Relaxed surfaces of CuTePd6 (Fm-3m)

Miller indices refer to the conventional cell with roughly a = 7.9 Å. A slab's termination, or an adsorbate's site, needn't be the most stable one. Unless it was free, the lattice is the bulk crystal's, which may come from another functional.

A (111) slab (3 Cu, 18 Pd and 3 Te atoms), relaxed in r2SCAN with the first 8 atoms held:
24
Lattice="5.5831 0 0 -2.7915 4.8351 0 0 0 25.6764" pbc="T T F"
Pd 0 1.612 11.699
Te 2.792 1.612 11.699
Pd -1.396 4.029 11.699
Pd 1.396 4.029 11.699
Pd 1.396 0.806 13.978
Pd 4.187 0.806 13.978
Cu 0 3.223 13.978
Pd 2.792 3.223 13.978
Pd 1.379 0.796 7.175
Pd 4.204 0.796 7.175
Te 0 3.223 7.157
Pd 2.792 3.243 7.175
Cu 0 0 9.45
Pd 2.792 0 9.416
Pd -1.396 2.417 9.416
Pd 1.396 2.417 9.416
Pd -1.392 2.42 16.227
Pd 1.392 2.42 16.227
Pd 0 4.831 16.227
Te 0 0 16.458
Cu 2.792 1.612 18.393
Pd 0 1.624 18.56
Pd -1.385 4.023 18.56
Pd 1.385 4.023 18.56

A (100) slab (3 Cu, 18 Pd and 3 Te atoms), relaxed in r2SCAN with the first 8 atoms held:
24
Lattice="5.5831 0 0 0 5.5831 0 0 0 24.1496" pbc="T T F"
Te 0 0 11.088
Pd 2.792 0 11.088
Pd 0 2.792 11.088
Cu 2.792 2.792 11.088
Pd 1.396 1.396 13.062
Pd 4.187 1.396 13.062
Pd 1.396 4.187 13.062
Pd 4.187 4.187 13.062
Pd 2.792 0 7.116
Pd 0 2.792 7.116
Te 2.792 2.792 7.116
Cu 0 0 7.407
Pd 1.411 1.411 9.118
Pd 4.172 1.411 9.118
Pd 1.411 4.172 9.118
Pd 4.172 4.172 9.118
Cu 0 0 15.015
Pd 2.792 0 14.985
Pd 0 2.792 14.985
Te 2.792 2.792 15.278
Pd 1.35 1.35 16.95
Pd 4.233 1.35 16.95
Pd 1.35 4.233 16.95
Pd 4.233 4.233 16.95

A (311) slab (5 Cu, 30 Pd and 5 Te atoms), relaxed in r2SCAN with the first 16 atoms held:
40
Lattice="5.5831 0 0 -2.7915 9.2585 0 0 0 24.9929" pbc="T T F"
Pd 0 4.208 10.711
Cu 2.792 4.208 10.711
Pd -1.396 8.838 10.711
Pd 1.396 8.838 10.711
Pd 1.396 2.104 11.901
Pd 4.187 2.104 11.901
Te 0 6.733 11.901
Pd 2.792 6.733 11.901
Cu 0 0 13.092
Pd 2.792 0 13.092
Pd -1.396 4.629 13.092
Pd 1.396 4.629 13.092
Pd 0 2.525 14.282
Te 2.792 2.525 14.282
Pd -1.396 7.154 14.282
Pd 1.396 7.154 14.282
Te 2.792 5.749 7.133
Pd 0 6.046 7.22
Pd 1.407 1.056 7.366
Pd 4.176 1.056 7.366
Pd 2.792 8.123 8.13
Pd 1.399 3.788 8.285
Pd 4.184 3.788 8.285
Cu 0 8.372 8.465
Te 0 1.68 9.466
Pd 2.792 1.76 9.594
Pd -1.395 6.27 9.561
Pd 1.395 6.27 9.561
Pd 1.39 0.438 15.379
Pd 4.193 0.438 15.379
Pd 2.792 4.946 15.4
Cu 0 5.022 15.409
Pd 1.365 2.93 16.729
Pd 4.218 2.93 16.729
Pd 0 7.688 16.718
Te 2.792 7.507 16.804
Cu 2.792 0.918 17.523
Pd -1.347 5.453 17.63
Pd 1.347 5.453 17.63
Pd 0 0.704 17.701

A (331) slab (6 Cu, 36 Pd and 6 Te atoms), relaxed in r2SCAN with the first 16 atoms held:
48
Lattice="5.5831 0 0 2.7915 12.1681 0 0 0 24.2427" pbc="T T F"
Pd 2.792 3.843 10.763
Te 5.583 3.843 10.763
Pd 4.187 9.927 10.763
Pd 6.979 9.927 10.763
Cu 0 0 11.668
Pd 2.792 0 11.668
Pd 1.396 6.084 11.668
Pd 4.187 6.084 11.668
Pd 1.396 2.241 12.574
Pd 4.187 2.241 12.574
Te 2.792 8.326 12.574
Pd 5.583 8.326 12.574
Cu 2.792 4.483 13.48
Pd 5.583 4.483 13.48
Pd 4.187 10.567 13.48
Pd 6.979 10.567 13.48
Pd 1.398 1.139 7.206
Pd 4.185 1.139 7.206
Te 2.792 7.149 7.273
Pd 5.583 7.113 7.281
Pd 5.583 3.261 8.132
Pd 4.207 9.329 8.081
Pd 6.959 9.329 8.081
Cu 2.792 3.176 8.206
Te 5.583 11.623 8.654
Pd 1.417 5.431 8.881
Pd 4.166 5.431 8.881
Pd 2.792 11.523 8.966
Pd 1.391 1.56 9.912
Pd 4.192 1.56 9.912
Pd 2.792 7.682 9.874
Cu 5.583 7.699 9.905
Pd 5.583 0.641 14.305
Pd 4.181 6.731 14.362
Pd 6.985 6.731 14.362
Te 2.792 0.602 14.503
Pd 1.38 2.938 15.332
Pd 4.203 2.938 15.332
Pd 2.792 9.004 15.298
Cu 5.583 9.009 15.276
Pd 2.792 5.137 16.182
Te 5.583 5.287 16.192
Pd 4.188 11.133 16.213
Pd 6.978 11.133 16.213
Cu 5.583 1.139 16.78
Pd 2.792 1.233 16.983
Pd 4.205 7.475 16.978
Pd 6.961 7.475 16.978
